Relaxed structures from a DFT study of NO adsorbed on 4H-SiC(0001), with one OH on each top Si atom

They can include metastable forms and reference structures, such as a clean host or a free molecule. Learned potentials proposed many of the starting structures, and made any amorphous part.

A slab (C48H24NO13Si48, net moment 1 μB), relaxed in r2SCAN+rVV10 with the first 36 atoms held:
134
Lattice="10.6518 0 0 -5.3259 9.2248 0 0 0 28" pbc="T T F"
H 0 0 5
H 5.326 0 5
H 2.663 1.538 5
H 7.989 1.538 5
H 0 3.075 5
H 5.326 3.075 5
H -2.663 4.613 5
H 2.663 4.613 5
H 0 6.15 5
H 5.326 6.15 5
H -2.663 7.688 5
H 2.663 7.688 5
C 0 0 6.098
C 5.326 0 6.098
C 2.663 1.537 6.098
C 7.989 1.537 6.098
C 0 3.075 6.098
C 5.326 3.075 6.098
C -2.663 4.612 6.098
C 2.663 4.612 6.098
C 0 6.15 6.098
C 5.326 6.15 6.098
C -2.663 7.687 6.098
C 2.663 7.687 6.098
Si 3.551 0 6.729
Si 8.877 0 6.729
Si 0.888 1.537 6.729
Si 6.213 1.537 6.729
Si -1.775 3.075 6.729
Si 3.551 3.075 6.729
Si 0.888 4.612 6.729
Si 6.213 4.612 6.729
Si -1.775 6.15 6.729
Si 3.551 6.15 6.729
Si -4.438 7.687 6.729
Si 0.888 7.687 6.729
C 3.551 0.001 8.617
C 8.877 0.001 8.617
C 0.888 1.536 8.617
C 6.214 1.536 8.617
C -1.775 3.076 8.617
C 3.551 3.076 8.617
C 0.888 4.611 8.617
C 6.214 4.611 8.617
C -1.775 6.151 8.617
C 3.551 6.151 8.617
C -4.438 7.686 8.617
C 0.888 7.686 8.617
Si 2.663 1.539 9.247
Si 7.989 1.539 9.246
Si 0 3.073 9.246
Si 5.326 3.073 9.246
Si -2.663 4.614 9.246
Si 2.663 4.614 9.246
Si 0 6.148 9.246
Si 5.326 6.148 9.246
Si -2.663 7.689 9.247
Si 2.663 7.689 9.246
Si -5.325 9.223 9.246
Si 0 9.223 9.246
C 2.663 1.541 11.13
C 7.989 1.542 11.128
C 0 3.071 11.129
C 5.326 3.07 11.129
C -2.663 4.617 11.13
C 2.663 4.617 11.129
C 0 6.145 11.129
C 5.327 6.145 11.129
C -2.663 7.692 11.13
C 2.663 7.692 11.128
C 0.001 9.22 11.129
C 5.327 9.22 11.13
Si 1.775 0.006 11.767
Si 7.102 0.007 11.763
Si 4.439 1.53 11.764
Si 9.764 1.531 11.763
Si 1.776 3.081 11.764
Si 7.101 3.082 11.764
Si -0.887 4.606 11.764
Si 4.439 4.606 11.764
Si -3.55 6.157 11.765
Si 1.776 6.156 11.763
Si -0.887 7.681 11.764
Si 4.438 7.68 11.763
C 1.78 0.017 13.663
C 7.108 0.017 13.655
C 4.444 1.52 13.655
C 9.769 1.521 13.654
C 1.781 3.092 13.656
C 7.107 3.092 13.655
C -0.882 4.595 13.656
C 4.444 4.595 13.656
C -3.545 6.168 13.658
C 1.781 6.167 13.655
C -0.882 7.67 13.654
C 4.443 7.669 13.653
Si 2.676 1.559 14.266
Si 8.001 1.558 14.264
Si 0.012 3.055 14.264
Si 5.339 3.054 14.264
Si -2.651 4.632 14.266
Si 2.675 4.632 14.265
Si 0.012 6.13 14.264
Si 5.338 6.13 14.265
Si -2.649 7.707 14.269
Si 2.675 7.707 14.262
Si 0.013 9.204 14.264
Si 5.334 9.205 14.263
O 2.785 1.641 15.914
O 8.102 1.635 15.913
O 0.117 2.976 15.913
O 5.443 2.977 15.913
O -2.548 4.706 15.914
O 2.775 4.707 15.914
O 0.119 6.053 15.912
O 5.442 6.055 15.913
O -2.517 7.776 15.915
O 2.779 7.782 15.911
O -5.25 9.126 15.912
O 0.117 9.127 15.912
H 7.304 2.006 16.321
H 2.01 2.052 16.328
H -0.683 2.615 16.326
H 4.647 2.601 16.322
H 1.977 5.079 16.322
H 7.306 5.072 16.326
H -0.681 5.694 16.326
H 4.645 5.688 16.328
H 1.983 8.154 16.323
H -0.679 8.747 16.319
H 4.605 8.725 16.298
H -3.29 8.136 16.375
N 1.245 0.092 18.385
O 1.189 1.223 18.565

A slab (C48H24NO13Si48, net moment 1 μB), relaxed in r2SCAN+rVV10 with the first 36 atoms held:
134
Lattice="10.6518 0 0 -5.3259 9.2248 0 0 0 28" pbc="T T F"
H 0 0 5
H 5.326 0 5
H 2.663 1.538 5
H 7.989 1.538 5
H 0 3.075 5
H 5.326 3.075 5
H -2.663 4.613 5
H 2.663 4.613 5
H 0 6.15 5
H 5.326 6.15 5
H -2.663 7.688 5
H 2.663 7.688 5
C 0 0 6.098
C 5.326 0 6.098
C 2.663 1.537 6.098
C 7.989 1.537 6.098
C 0 3.075 6.098
C 5.326 3.075 6.098
C -2.663 4.612 6.098
C 2.663 4.612 6.098
C 0 6.15 6.098
C 5.326 6.15 6.098
C -2.663 7.687 6.098
C 2.663 7.687 6.098
Si 3.551 0 6.729
Si 8.877 0 6.729
Si 0.888 1.537 6.729
Si 6.213 1.537 6.729
Si -1.775 3.075 6.729
Si 3.551 3.075 6.729
Si 0.888 4.612 6.729
Si 6.213 4.612 6.729
Si -1.775 6.15 6.729
Si 3.551 6.15 6.729
Si -4.438 7.687 6.729
Si 0.888 7.687 6.729
C 3.551 0.001 8.617
C 8.877 0.001 8.617
C 0.888 1.536 8.617
C 6.214 1.536 8.617
C -1.775 3.076 8.617
C 3.551 3.076 8.617
C 0.888 4.611 8.617
C 6.213 4.611 8.617
C -1.775 6.151 8.617
C 3.551 6.151 8.617
C -4.438 7.686 8.617
C 0.888 7.686 8.617
Si 2.664 1.539 9.246
Si 7.989 1.539 9.246
Si 0 3.073 9.246
Si 5.326 3.073 9.247
Si -2.663 4.614 9.246
Si 2.664 4.614 9.246
Si 0 6.148 9.246
Si 5.326 6.148 9.246
Si -2.663 7.689 9.246
Si 2.663 7.689 9.246
Si -5.326 9.223 9.246
Si 0 9.223 9.247
C 2.664 1.542 11.13
C 7.989 1.542 11.128
C 0 3.07 11.128
C 5.326 3.07 11.13
C -2.663 4.617 11.129
C 2.664 4.617 11.129
C 0 6.145 11.129
C 5.326 6.145 11.13
C -2.662 7.691 11.129
C 2.663 7.692 11.129
C 0 9.221 11.131
C 5.326 9.22 11.128
Si 1.775 0.006 11.763
Si 7.102 0.007 11.764
Si 4.438 1.531 11.767
Si 9.765 1.531 11.763
Si 1.775 3.082 11.763
Si 7.102 3.081 11.764
Si -0.887 4.606 11.763
Si 4.439 4.605 11.766
Si -3.55 6.156 11.764
Si 1.776 6.156 11.764
Si -0.887 7.681 11.764
Si 4.439 7.681 11.764
C 1.78 0.016 13.653
C 7.107 0.018 13.655
C 4.443 1.52 13.663
C 9.771 1.52 13.654
C 1.78 3.093 13.653
C 7.107 3.092 13.654
C -0.882 4.596 13.655
C 4.444 4.594 13.658
C -3.545 6.167 13.656
C 1.781 6.167 13.656
C -0.882 7.67 13.656
C 4.444 7.67 13.655
Si 2.67 1.557 14.263
Si 8.002 1.558 14.264
Si 0.012 3.056 14.262
Si 5.34 3.055 14.269
Si -2.651 4.632 14.264
Si 2.675 4.632 14.265
Si 0.012 6.13 14.265
Si 5.338 6.13 14.266
Si -2.651 7.707 14.265
Si 2.676 7.707 14.264
Si -5.314 9.204 14.264
Si 0.013 9.204 14.266
O 2.735 1.635 15.913
O 8.106 1.636 15.912
O 0.116 2.98 15.911
O 5.475 2.987 15.915
O -2.544 4.709 15.912
O 2.78 4.707 15.913
O 0.112 6.054 15.914
O 5.441 6.057 15.914
O -2.547 7.787 15.913
O 2.78 7.785 15.913
O -5.214 9.127 15.913
O 0.123 9.122 15.914
H 1.937 2.035 16.295
H 7.311 2.019 16.318
H -0.681 2.607 16.322
H 1.982 5.072 16.328
H 7.307 5.067 16.326
H -0.685 5.682 16.322
H 4.643 5.69 16.326
H -3.349 8.149 16.324
H 1.984 8.161 16.322
H -0.653 8.715 16.33
H 4.64 8.755 16.32
H 4.705 2.628 16.381
N 3.919 1.505 18.39
O 3.881 0.374 18.576
